Relaxed structures: F-43m GaAs(111)B on I4/mcm TlInSe2(100)

8 cells of GaAs(111)B on 2 of TlInSe2(100), with [10-1] along [010]; the film is strained by +1.0% and −0.8% in the plane and +0.0% along its normal. The learned potential PET-MAD placed the film on the substrate, for up to three pairs of terminations. DFT then relaxed up to 6 Å on each side of the interface, with the rest of the substrate held and the rest of the film rigid, and the same atoms of each slab alone.

The interface (56 As, 56 Ga, 24 In, 48 Se and 24 Tl atoms), relaxed in r2SCAN+rVV10:
208
Lattice="0 8.0701 0 -13.7324 0 0 0 0 60.48" pbc="T T F"
Se -6.873 1.442 7.404
Se -0.007 1.442 7.404
Se -10.309 6.632 7.402
Se -3.443 6.632 7.402
In -12.021 0.009 8.702
In -5.154 0.009 8.702
In -8.588 8.065 8.698
In -1.722 8.065 8.698
Tl -8.588 4.011 8.887
Tl -1.722 4.011 8.887
Tl -12.021 4.059 8.889
Tl -5.155 4.059 8.889
Se -10.299 1.412 10.141
Se -3.433 1.412 10.141
Se -6.868 6.66 10.14
Se -0.002 6.66 10.14
Se -6.866 2.636 11.41
Se 0 2.636 11.41
Se -10.299 5.432 11.41
Se -3.433 5.432 11.41
Tl -12.016 0 12.803
Tl -8.583 0 12.803
Tl -5.15 0 12.803
Tl -1.716 0 12.803
In -12.016 4.035 12.803
In -8.583 4.035 12.803
In -5.15 4.035 12.803
In -1.716 4.035 12.803
Se -10.299 2.634 14.204
Se -3.433 2.634 14.204
Se -6.866 5.436 14.204
Se 0 5.436 14.204
Se -6.866 1.401 15.437
Se 0 1.401 15.437
Se -10.299 6.669 15.437
Se -3.433 6.669 15.437
In -12.016 0 16.838
In -8.583 0 16.838
In -5.15 0 16.838
In -1.716 0 16.838
Tl -12.016 4.035 16.838
Tl -8.583 4.035 16.838
Tl -5.15 4.035 16.838
Tl -1.716 4.035 16.838
Se -10.299 1.401 18.239
Se -3.433 1.401 18.239
Se -6.866 6.669 18.239
Se 0 6.669 18.239
Se -6.866 2.634 19.472
Se 0 2.634 19.472
Se -10.299 5.436 19.472
Se -3.433 5.436 19.472
Tl -12.016 0 20.873
Tl -8.583 0 20.873
Tl -5.15 0 20.873
Tl -1.716 0 20.873
In -12.016 4.035 20.873
In -8.583 4.035 20.873
In -5.15 4.035 20.873
In -1.716 4.035 20.873
Se -10.299 2.634 22.274
Se -3.433 2.634 22.274
Se -6.866 5.436 22.274
Se 0 5.436 22.274
Se -6.866 1.401 23.507
Se 0 1.401 23.507
Se -10.299 6.669 23.507
Se -3.433 6.669 23.507
In -12.016 0 24.908
In -8.583 0 24.908
In -5.15 0 24.908
In -1.716 0 24.908
Tl -12.016 4.035 24.908
Tl -8.583 4.035 24.908
Tl -5.15 4.035 24.908
Tl -1.716 4.035 24.908
Se -10.319 1.415 26.295
Se -3.439 1.375 26.335
Se -6.859 6.666 26.295
Se 0 6.701 26.342
Se -0.14 2.557 27.434
Se -10.186 5.592 27.429
Se -3.515 5.431 27.584
Se -7.073 2.579 27.678
In -12.107 4.189 28.386
Tl -11.704 0.106 28.879
Tl -1.981 0.058 28.911
In -1.814 3.963 28.919
Tl -5.654 7.945 28.917
In -5.225 3.927 28.983
In -8.66 4.174 29.059
Se -13.679 5.507 30.066
Se -10.776 2.879 30.215
Se -3.432 2.583 30.338
Se -6.836 5.372 30.415
Tl -8.66 0.305 30.931
Ga -12.561 4.022 31.711
Ga -3.193 6.832 32.104
As -7.813 2.701 33.05
As -11.076 0.794 33.187
As -0.645 2.893 33.218
As -0.88 6.901 33.246
As -4.224 0.754 33.33
As -7.712 6.935 33.327
As -4.217 4.891 33.384
As -11.19 4.809 33.532
Ga -5.578 2.806 33.94
Ga -8.718 4.798 34.004
Ga -1.906 0.855 34.141
Ga -1.867 4.842 34.191
Ga -5.464 6.871 34.248
Ga -12.189 6.955 34.151
Ga -8.858 0.809 34.288
Ga -12.192 2.67 34.34
As -5.391 2.832 36.5
As -8.845 4.84 36.536
As -1.958 0.838 36.606
As -1.964 4.844 36.636
As -12.3 6.876 36.611
As -8.847 0.822 36.695
As -12.27 2.813 36.727
As -5.405 6.869 36.674
Ga -13.405 0.815 37.432
Ga -6.538 0.815 37.432
Ga -9.972 2.833 37.432
Ga -3.105 2.833 37.432
Ga -13.405 4.85 37.432
Ga -6.538 4.85 37.432
Ga -9.972 6.867 37.432
Ga -3.105 6.867 37.432
As -13.415 0.814 39.88
As -6.549 0.814 39.88
As -9.982 2.832 39.88
As -3.116 2.832 39.88
As -13.415 4.849 39.88
As -6.549 4.849 39.88
As -9.982 6.867 39.88
As -3.116 6.867 39.88
Ga -11.116 0.815 40.694
Ga -4.25 0.815 40.694
Ga -7.683 2.833 40.694
Ga -0.817 2.833 40.694
Ga -11.116 4.85 40.694
Ga -4.25 4.85 40.694
Ga -7.683 6.867 40.694
Ga -0.817 6.867 40.694
As -11.127 0.814 43.142
As -4.26 0.814 43.142
As -7.694 2.832 43.142
As -0.827 2.832 43.142
As -11.127 4.849 43.142
As -4.26 4.849 43.142
As -7.694 6.867 43.142
As -0.827 6.867 43.142
Ga -8.827 0.815 43.956
Ga -1.961 0.815 43.956
Ga -12.26 2.833 43.956
Ga -5.394 2.833 43.956
Ga -8.827 4.85 43.956
Ga -1.961 4.85 43.956
Ga -12.26 6.867 43.956
Ga -5.394 6.867 43.956
As -8.838 0.814 46.404
As -1.972 0.814 46.404
As -12.271 2.832 46.404
As -5.405 2.832 46.404
As -8.838 4.849 46.404
As -1.972 4.849 46.404
As -12.271 6.867 46.404
As -5.405 6.867 46.404
Ga -13.405 0.815 47.218
Ga -6.538 0.815 47.218
Ga -9.972 2.833 47.218
Ga -3.105 2.833 47.218
Ga -13.405 4.85 47.218
Ga -6.538 4.85 47.218
Ga -9.972 6.867 47.218
Ga -3.105 6.867 47.218
As -13.388 0.817 49.654
As -6.522 0.806 49.654
As -9.967 2.828 49.657
As -3.092 2.829 49.665
As -13.389 4.842 49.654
As -6.521 4.852 49.654
As -9.958 6.864 49.665
As -3.101 6.863 49.657
Ga -7.658 2.83 50.441
Ga -0.791 6.865 50.441
Ga -11.093 0.816 50.517
Ga -4.228 0.807 50.517
Ga -0.782 2.829 50.515
Ga -11.094 4.842 50.517
Ga -4.227 4.851 50.517
Ga -7.649 6.864 50.515
As -7.657 2.825 52.938
As -0.79 6.86 52.938
As -4.371 0.567 53.001
As -11.235 1.046 53.003
As -0.477 2.821 52.993
As -11.237 4.602 53.001
As -4.369 5.081 53.003
As -7.343 6.856 52.993
Ga -8.872 0.645 53.08
Ga -2.009 0.967 53.08
Ga -5.18 2.823 53.081
Ga -2.006 4.681 53.08
Ga -8.876 5.002 53.08
Ga -12.046 6.858 53.081

The strained slab of F-43m GaAs(111)B alone (56 As and 56 Ga atoms), relaxed in r2SCAN+rVV10:
112
Lattice="0 8.0701 0 -13.7324 0 0 0 0 34.56" pbc="T T F"
Ga -8.979 4.815 6.75
Ga -3.064 2.798 6.905
As -11.252 0.775 7.663
As -0.93 6.872 7.815
As -4.238 4.766 8.037
As -7.894 6.765 8.038
As -4.312 0.915 8.085
As -7.87 2.936 8.118
As -11.131 4.898 8.105
As -0.948 2.844 8.207
Ga -12.191 2.725 8.715
Ga -5.513 6.823 8.654
Ga -9.118 0.819 8.756
Ga -12.423 7.016 8.782
Ga -5.527 2.893 8.946
Ga -1.971 0.683 8.972
Ga -1.945 4.997 8.981
Ga -8.949 4.86 9.293
As -5.467 6.878 11.219
As -8.897 0.827 11.268
As -12.345 2.852 11.255
As -12.33 6.872 11.289
As -2.046 0.823 11.4
As -5.493 2.848 11.381
As -2.044 4.867 11.406
As -8.909 4.865 11.604
Ga -13.473 0.828 12.16
Ga -6.607 0.828 12.16
Ga -10.04 2.846 12.16
Ga -3.174 2.846 12.16
Ga -13.473 4.863 12.16
Ga -6.607 4.863 12.16
Ga -10.04 6.881 12.16
Ga -3.174 6.881 12.16
As -13.484 0.828 14.608
As -6.618 0.828 14.608
As -10.051 2.845 14.608
As -3.185 2.845 14.608
As -13.484 4.863 14.608
As -6.618 4.863 14.608
As -10.051 6.88 14.608
As -3.185 6.88 14.608
Ga -11.184 0.828 15.422
Ga -4.318 0.828 15.422
Ga -7.751 2.846 15.422
Ga -0.885 2.846 15.422
Ga -11.184 4.863 15.422
Ga -4.318 4.863 15.422
Ga -7.751 6.881 15.422
Ga -0.885 6.881 15.422
As -11.195 0.828 17.87
As -4.329 0.828 17.87
As -7.762 2.845 17.87
As -0.896 2.845 17.87
As -11.195 4.863 17.87
As -4.329 4.863 17.87
As -7.762 6.88 17.87
As -0.896 6.88 17.87
Ga -8.896 0.828 18.684
Ga -2.03 0.828 18.684
Ga -12.329 2.846 18.684
Ga -5.463 2.846 18.684
Ga -8.896 4.863 18.684
Ga -2.03 4.863 18.684
Ga -12.329 6.881 18.684
Ga -5.463 6.881 18.684
As -8.906 0.828 21.131
As -2.04 0.828 21.131
As -12.339 2.845 21.131
As -5.473 2.845 21.131
As -8.906 4.863 21.131
As -2.04 4.863 21.131
As -12.339 6.88 21.131
As -5.473 6.88 21.131
Ga -13.473 0.828 21.945
Ga -6.607 0.828 21.945
Ga -10.04 2.846 21.945
Ga -3.174 2.846 21.945
Ga -13.473 4.863 21.945
Ga -6.607 4.863 21.945
Ga -10.04 6.881 21.945
Ga -3.174 6.881 21.945
As -13.456 0.83 24.382
As -6.591 0.82 24.382
As -10.035 2.842 24.384
As -3.16 2.842 24.393
As -13.457 4.855 24.382
As -6.59 4.865 24.382
As -10.027 6.877 24.393
As -3.169 6.877 24.384
Ga -11.162 0.829 25.245
Ga -4.296 0.821 25.245
Ga -7.726 2.843 25.169
Ga -0.851 2.842 25.242
Ga -11.162 4.856 25.245
Ga -4.296 4.864 25.245
Ga -7.717 6.877 25.242
Ga -0.86 6.878 25.169
As -4.44 0.581 27.729
As -11.304 1.059 27.731
As -7.725 2.839 27.666
As -0.546 2.835 27.721
As -11.306 4.616 27.729
As -4.438 5.094 27.731
As -7.412 6.87 27.721
As -0.859 6.874 27.666
Ga -8.941 0.659 27.808
Ga -2.078 0.98 27.808
Ga -5.249 2.837 27.809
Ga -2.075 4.694 27.808
Ga -8.944 5.015 27.808
Ga -12.115 6.872 27.809

The interface (56 As, 56 Ga, 24 In, 48 Se and 24 Tl atoms), relaxed in r2SCAN+rVV10:
208
Lattice="0 8.0701 0 -13.7324 0 0 0 0 60.48" pbc="T T F"
Se -6.873 1.442 6.801
Se -0.007 1.442 6.801
Se -10.309 6.632 6.799
Se -3.443 6.632 6.799
In -12.021 0.009 8.099
In -5.154 0.009 8.099
In -8.588 8.065 8.095
In -1.722 8.065 8.095
Tl -8.588 4.011 8.284
Tl -1.722 4.011 8.284
Tl -12.021 4.059 8.286
Tl -5.155 4.059 8.286
Se -10.299 1.412 9.538
Se -3.433 1.412 9.538
Se -6.868 6.66 9.537
Se -0.002 6.66 9.537
Se -6.866 2.636 10.807
Se 0 2.636 10.807
Se -10.299 5.432 10.807
Se -3.433 5.432 10.807
Tl -12.016 0 12.2
Tl -8.583 0 12.2
Tl -5.15 0 12.2
Tl -1.716 0 12.2
In -12.016 4.035 12.2
In -8.583 4.035 12.2
In -5.15 4.035 12.2
In -1.716 4.035 12.2
Se -10.299 2.634 13.601
Se -3.433 2.634 13.601
Se -6.866 5.436 13.601
Se 0 5.436 13.601
Se -6.866 1.401 14.834
Se 0 1.401 14.834
Se -10.299 6.669 14.834
Se -3.433 6.669 14.834
In -12.016 0 16.235
In -8.583 0 16.235
In -5.15 0 16.235
In -1.716 0 16.235
Tl -12.016 4.035 16.235
Tl -8.583 4.035 16.235
Tl -5.15 4.035 16.235
Tl -1.716 4.035 16.235
Se -10.299 1.401 17.636
Se -3.433 1.401 17.636
Se -6.866 6.669 17.636
Se 0 6.669 17.636
Se -6.866 2.634 18.869
Se 0 2.634 18.869
Se -10.299 5.436 18.869
Se -3.433 5.436 18.869
Tl -12.016 0 20.27
Tl -8.583 0 20.27
Tl -5.15 0 20.27
Tl -1.716 0 20.27
In -12.016 4.035 20.27
In -8.583 4.035 20.27
In -5.15 4.035 20.27
In -1.716 4.035 20.27
Se -10.299 2.634 21.671
Se -3.433 2.634 21.671
Se -6.866 5.436 21.671
Se 0 5.436 21.671
Se -6.866 1.401 22.904
Se 0 1.401 22.904
Se -10.299 6.669 22.904
Se -3.433 6.669 22.904
In -12.016 0 24.305
In -8.583 0 24.305
In -5.15 0 24.305
In -1.716 0 24.305
Tl -12.016 4.035 24.305
Tl -8.583 4.035 24.305
Tl -5.15 4.035 24.305
Tl -1.716 4.035 24.305
Se -3.45 1.432 25.609
Se -10.292 1.533 25.578
Se -6.842 6.727 25.75
Se -0.018 6.67 25.714
Se -0.152 2.526 26.699
Se -10.206 5.826 26.654
Se -3.126 5.048 27.172
Se -6.395 2.718 27.541
In -0.341 4.808 28.002
Tl -8.974 0.035 28.075
Tl -12.295 0.286 28.127
Tl -4.813 7.859 28.057
In -11.268 4.342 28.513
Tl -2.334 1.933 28.557
In -8.596 3.302 28.887
In -4.913 4.37 28.891
Se -7.285 5.883 29.369
Se -1.158 7.008 29.395
As -11.115 0.628 31.246
As -0.774 2.649 31.265
As -7.722 2.592 31.435
Se -4.261 0.603 31.51
As -4.228 4.574 31.472
Se -11.097 4.695 31.579
As -7.64 6.563 31.657
As -0.836 6.709 31.718
Ga -8.923 0.642 32.264
Ga -12.281 2.526 32.305
Ga -1.895 4.533 32.307
Ga -1.908 0.778 32.399
Ga -5.458 2.637 32.376
Ga -5.31 6.588 32.415
Ga -12.18 6.831 32.38
Ga -8.78 4.523 32.485
As -8.812 0.565 34.746
As -1.961 0.64 34.836
As -12.245 2.631 34.772
As -5.396 2.609 34.817
As -1.954 4.64 34.776
As -5.362 6.645 34.844
As -12.265 6.673 34.824
As -8.838 4.626 34.892
Ga -13.381 0.634 35.627
Ga -6.532 0.594 35.621
Ga -9.957 2.574 35.62
Ga -3.093 2.648 35.636
Ga -13.386 4.634 35.613
Ga -6.518 4.626 35.636
Ga -9.967 6.67 35.634
Ga -3.055 6.659 35.626
As -13.382 0.602 38.074
As -6.515 0.602 38.074
As -9.948 2.619 38.074
As -3.082 2.619 38.074
As -13.382 4.637 38.074
As -6.515 4.637 38.074
As -9.948 6.655 38.074
As -3.082 6.655 38.074
Ga -11.082 0.603 38.888
Ga -4.216 0.603 38.888
Ga -7.649 2.62 38.888
Ga -0.783 2.62 38.888
Ga -11.082 4.638 38.888
Ga -4.216 4.638 38.888
Ga -7.649 6.655 38.888
Ga -0.783 6.655 38.888
As -11.093 0.602 41.336
As -4.227 0.602 41.336
As -7.66 2.619 41.336
As -0.793 2.619 41.336
As -11.093 4.637 41.336
As -4.227 4.637 41.336
As -7.66 6.655 41.336
As -0.793 6.655 41.336
Ga -8.793 0.603 42.15
Ga -1.927 0.603 42.15
Ga -12.226 2.62 42.15
Ga -5.36 2.62 42.15
Ga -8.793 4.638 42.15
Ga -1.927 4.638 42.15
Ga -12.226 6.655 42.15
Ga -5.36 6.655 42.15
As -8.804 0.602 44.598
As -1.938 0.602 44.598
As -12.237 2.619 44.598
As -5.371 2.619 44.598
As -8.804 4.637 44.598
As -1.938 4.637 44.598
As -12.237 6.655 44.598
As -5.371 6.655 44.598
Ga -13.371 0.603 45.412
Ga -6.505 0.603 45.412
Ga -9.938 2.62 45.412
Ga -3.071 2.62 45.412
Ga -13.371 4.638 45.412
Ga -6.505 4.638 45.412
Ga -9.938 6.655 45.412
Ga -3.071 6.655 45.412
As -13.382 0.602 47.859
As -6.515 0.602 47.859
As -9.948 2.619 47.859
As -3.082 2.619 47.859
As -13.382 4.637 47.859
As -6.515 4.637 47.859
As -9.948 6.655 47.859
As -3.082 6.655 47.859
Ga -11.085 0.592 48.591
Ga -4.22 0.613 48.593
Ga -7.633 2.62 48.586
Ga -11.086 4.648 48.593
Ga -4.219 4.627 48.591
Ga -0.766 6.655 48.586
Ga -0.785 2.62 48.913
Ga -7.651 6.655 48.913
As -11.062 0.619 51.014
As -4.194 0.572 51.017
As -7.661 2.614 51.009
As -11.06 4.607 51.017
As -4.196 4.654 51.014
As -0.795 6.649 51.009
Ga -5.331 2.612 51.274
Ga -12.198 6.647 51.274
As -0.78 2.617 51.629
As -7.646 6.652 51.629
Ga -8.898 0.823 52.15
Ga -11.973 2.613 52.149
Ga -2.032 4.858 52.15
Ga -5.107 6.648 52.149
Ga -2.029 0.375 52.152
Ga -8.895 4.41 52.152
As -9.922 2.612 53.713
As -3.056 6.647 53.713

The strained slab of F-43m GaAs(111)B alone (56 As and 56 Ga atoms), relaxed in r2SCAN+rVV10:
112
Lattice="0 8.0701 0 -13.7324 0 0 0 0 35.84" pbc="T T F"
As -11.092 0.57 6.756
As -7.775 2.521 6.761
As -0.911 2.653 6.761
As -4.225 4.605 6.754
As -0.91 6.557 6.76
As -7.775 6.689 6.762
Ga -8.872 0.57 7.843
Ga -1.499 0.57 7.832
Ga -12.563 2.127 7.838
Ga -5.694 3.048 7.838
Ga -8.363 4.605 7.832
Ga -2.005 4.605 7.843
Ga -5.694 6.162 7.838
Ga -12.563 7.083 7.838
As -2.046 0.571 10.223
As -12.282 2.621 10.222
As -5.416 2.554 10.222
As -8.911 4.606 10.223
As -12.282 6.59 10.222
As -5.416 6.657 10.222
As -8.87 0.57 10.267
As -2.003 4.605 10.267
Ga -13.437 0.57 11.024
Ga -6.588 0.571 11.05
Ga -13.454 4.606 11.049
Ga -6.569 4.605 11.024
Ga -9.99 2.569 11.05
Ga -3.124 2.607 11.051
Ga -9.99 6.642 11.051
Ga -3.124 6.604 11.05
As -13.428 0.571 13.494
As -6.562 0.571 13.494
As -9.995 2.589 13.494
As -3.129 2.589 13.494
As -13.428 4.606 13.494
As -6.562 4.606 13.494
As -9.995 6.624 13.494
As -3.129 6.624 13.494
Ga -11.129 0.572 14.308
Ga -4.263 0.572 14.308
Ga -7.696 2.589 14.308
Ga -0.83 2.589 14.308
Ga -11.129 4.607 14.308
Ga -4.263 4.607 14.308
Ga -7.696 6.624 14.308
Ga -0.83 6.624 14.308
As -11.139 0.571 16.756
As -4.273 0.571 16.756
As -7.707 2.589 16.756
As -0.84 2.589 16.756
As -11.139 4.606 16.756
As -4.273 4.606 16.756
As -7.707 6.624 16.756
As -0.84 6.624 16.756
Ga -8.84 0.572 17.57
Ga -1.974 0.572 17.57
Ga -12.273 2.589 17.57
Ga -5.407 2.589 17.57
Ga -8.84 4.607 17.57
Ga -1.974 4.607 17.57
Ga -12.273 6.624 17.57
Ga -5.407 6.624 17.57
As -8.851 0.571 20.018
As -1.985 0.571 20.018
As -12.284 2.589 20.018
As -5.418 2.589 20.018
As -8.851 4.606 20.018
As -1.985 4.606 20.018
As -12.284 6.624 20.018
As -5.418 6.624 20.018
Ga -13.418 0.572 20.832
Ga -6.551 0.572 20.832
Ga -9.985 2.589 20.832
Ga -3.118 2.589 20.832
Ga -13.418 4.607 20.832
Ga -6.551 4.607 20.832
Ga -9.985 6.624 20.832
Ga -3.118 6.624 20.832
As -13.428 0.571 23.28
As -6.562 0.571 23.28
As -9.995 2.589 23.28
As -3.129 2.589 23.28
As -13.428 4.606 23.28
As -6.562 4.606 23.28
As -9.995 6.624 23.28
As -3.129 6.624 23.28
Ga -11.132 0.561 24.011
Ga -4.267 0.582 24.013
Ga -7.679 2.589 24.006
Ga -11.133 4.617 24.013
Ga -4.266 4.596 24.011
Ga -0.813 6.624 24.006
Ga -0.831 2.589 24.333
Ga -7.698 6.624 24.333
As -4.24 0.541 26.437
As -11.108 0.588 26.435
As -7.708 2.583 26.429
As -11.107 4.576 26.437
As -4.242 4.623 26.435
As -0.842 6.618 26.429
Ga -5.378 2.581 26.694
Ga -12.244 6.616 26.694
As -0.827 2.586 27.049
As -7.693 6.621 27.049
Ga -2.076 0.344 27.572
Ga -8.945 0.792 27.57
Ga -12.02 2.582 27.569
Ga -8.942 4.379 27.572
Ga -2.079 4.827 27.57
Ga -5.153 6.617 27.569
As -9.969 2.581 29.133
As -3.103 6.616 29.133
